Relaxed structures from a DFT study of Ag at the Σ5 (310)[001] symmetric tilt grain boundary in fcc Rh

They can include metastable forms and reference structures, such as a clean host or a free molecule. Learned potentials proposed many of the starting structures, and made any amorphous part.

A bicrystal and its third vector (Rh152), relaxed in r2SCAN:
152
Lattice="7.6012 6.0093 0 -7.6012 6.0093 0 0 0 23.5453" pbc="T T T"
Rh -1.9 2.788 0.583
Rh 1.9 2.788 0.583
Rh -1.9 8.798 0.583
Rh 1.9 8.798 0.583
Rh 0 0.885 0.992
Rh -3.801 6.895 0.992
Rh 0 6.895 0.992
Rh 3.801 6.895 0.992
Rh -5.701 5.104 1.769
Rh -1.9 5.104 1.769
Rh 1.9 5.104 1.769
Rh 5.701 5.104 1.769
Rh -3.801 3.296 2.269
Rh 0 3.296 2.269
Rh 3.801 3.296 2.269
Rh 0 9.306 2.269
Rh -5.701 7.51 2.853
Rh -1.9 7.51 2.853
Rh 1.9 7.51 2.853
Rh 5.701 7.51 2.853
Rh -3.801 5.694 3.485
Rh 0 5.694 3.485
Rh 3.801 5.694 3.485
Rh 0 11.703 3.485
Rh -1.9 3.891 4.112
Rh 1.9 3.891 4.112
Rh -1.9 9.9 4.112
Rh 1.9 9.9 4.112
Rh 0 2.096 4.689
Rh -3.801 8.106 4.689
Rh 0 8.106 4.689
Rh 3.801 8.106 4.689
Rh -5.701 6.317 5.262
Rh -1.9 6.317 5.262
Rh 1.9 6.317 5.262
Rh 5.701 6.317 5.262
Rh -3.801 4.507 5.886
Rh 0 4.507 5.886
Rh 3.801 4.507 5.886
Rh 0 10.516 5.886
Rh -1.9 2.697 6.511
Rh 1.9 2.697 6.511
Rh -1.9 8.706 6.511
Rh 1.9 8.706 6.511
Rh 0 0.908 7.084
Rh -3.801 6.918 7.084
Rh 0 6.918 7.084
Rh 3.801 6.918 7.084
Rh -5.701 5.123 7.66
Rh -1.9 5.123 7.66
Rh 1.9 5.123 7.66
Rh 5.701 5.123 7.66
Rh -3.801 3.32 8.288
Rh 0 3.32 8.288
Rh 3.801 3.32 8.288
Rh 0 9.329 8.288
Rh -1.9 1.504 8.919
Rh 1.9 1.504 8.919
Rh -1.9 7.514 8.919
Rh 1.9 7.514 8.919
Rh -3.801 5.718 9.504
Rh 0 5.718 9.504
Rh 3.801 5.718 9.504
Rh 0 11.727 9.504
Rh -1.9 3.91 10.004
Rh 1.9 3.91 10.004
Rh -1.9 9.919 10.004
Rh 1.9 9.919 10.004
Rh 0 2.119 10.78
Rh -3.801 8.129 10.78
Rh 0 8.129 10.78
Rh 3.801 8.129 10.78
Rh -5.701 6.225 11.189
Rh -1.9 6.225 11.189
Rh 1.9 6.225 11.189
Rh 5.701 6.225 11.189
Rh -1.9 3.221 12.356
Rh 1.9 3.221 12.356
Rh -1.9 9.23 12.356
Rh 1.9 9.23 12.356
Rh -3.801 5.124 12.765
Rh 0 5.124 12.765
Rh 3.801 5.124 12.765
Rh 0 11.133 12.765
Rh -5.701 6.914 13.542
Rh -1.9 6.914 13.542
Rh 1.9 6.914 13.542
Rh 5.701 6.914 13.542
Rh 0 2.713 14.041
Rh -3.801 8.722 14.041
Rh 0 8.722 14.041
Rh 3.801 8.722 14.041
Rh -5.701 4.509 14.626
Rh -1.9 4.509 14.626
Rh 1.9 4.509 14.626
Rh 5.701 4.509 14.626
Rh 0 0.315 15.258
Rh -3.801 6.325 15.258
Rh 0 6.325 15.258
Rh 3.801 6.325 15.258
Rh -1.9 2.118 15.885
Rh 1.9 2.118 15.885
Rh -1.9 8.127 15.885
Rh 1.9 8.127 15.885
Rh -3.801 3.913 16.462
Rh 0 3.913 16.462
Rh 3.801 3.913 16.462
Rh 0 9.922 16.462
Rh -5.701 5.701 17.035
Rh -1.9 5.701 17.035
Rh 1.9 5.701 17.035
Rh 5.701 5.701 17.035
Rh 0 1.502 17.659
Rh -3.801 7.512 17.659
Rh 0 7.512 17.659
Rh 3.801 7.512 17.659
Rh -1.9 3.313 18.283
Rh 1.9 3.313 18.283
Rh -1.9 9.322 18.283
Rh 1.9 9.322 18.283
Rh -3.801 5.101 18.856
Rh 0 5.101 18.856
Rh 3.801 5.101 18.856
Rh 0 11.11 18.856
Rh -5.701 6.896 19.433
Rh -1.9 6.896 19.433
Rh 1.9 6.896 19.433
Rh 5.701 6.896 19.433
Rh 0 2.689 20.06
Rh -3.801 8.699 20.06
Rh 0 8.699 20.06
Rh 3.801 8.699 20.06
Rh -1.9 4.505 20.692
Rh 1.9 4.505 20.692
Rh -1.9 10.514 20.692
Rh 1.9 10.514 20.692
Rh 0 0.292 21.277
Rh -3.801 6.301 21.277
Rh 0 6.301 21.277
Rh 3.801 6.301 21.277
Rh -1.9 2.1 21.776
Rh 1.9 2.1 21.776
Rh -1.9 8.109 21.776
Rh 1.9 8.109 21.776
Rh -3.801 3.89 22.553
Rh 0 3.89 22.553
Rh 3.801 3.89 22.553
Rh 0 9.899 22.553
Rh -5.701 5.793 22.962
Rh -1.9 5.793 22.962
Rh 1.9 5.793 22.962
Rh 5.701 5.793 22.962

A bicrystal and its third vector (Rh38), relaxed in r2SCAN:
{"group": "Pbam", "cell": {"a": 6.009, "b": 23.546, "c": 3.801}, "sites": [["Rh", "2c", 0, 0.5, 0], ["Rh", "4g", 0.099, 0.9492, 0], ["Rh", "4g", 0.102, 0.2079, 0], ["Rh", "4g", 0.1978, 0.602, 0], ["Rh", "4g", 0.2013, 0.3463, 0], ["Rh", "4h", 0.0003, 0.1289, 0.5], ["Rh", "4h", 0.0994, 0.6749, 0.5], ["Rh", "4h", 0.1023, 0.4246, 0.5], ["Rh", "4h", 0.1988, 0.0265, 0.5], ["Rh", "4h", 0.2142, 0.7748, 0.5]]}
